Relaxed surfaces of TeCa2Br2 (P-3m1)

Miller indices refer to the conventional cell with roughly a = 4.3 Å, c = 9.9 Å. A slab's termination, or an adsorbate's site, needn't be the most stable one. Unless it was free, the lattice is the bulk crystal's, which may come from another functional.

A (0001) slab (4 Br, 4 Ca and 2 Te atoms), relaxed in r2SCAN+rVV10:
10
Lattice="4.376 0 0 -2.188 3.7897 0 0 0 31.4151" pbc="T T F"
Br 0 2.526 7.494
Ca 2.188 1.263 8.965
Te 0 0 10.852
Ca 0 2.526 12.739
Br 2.188 1.263 14.197
Br 0 2.526 17.218
Ca 2.188 1.263 18.676
Te 0 0 20.563
Ca 0 2.526 22.45
Br 2.188 1.263 23.921
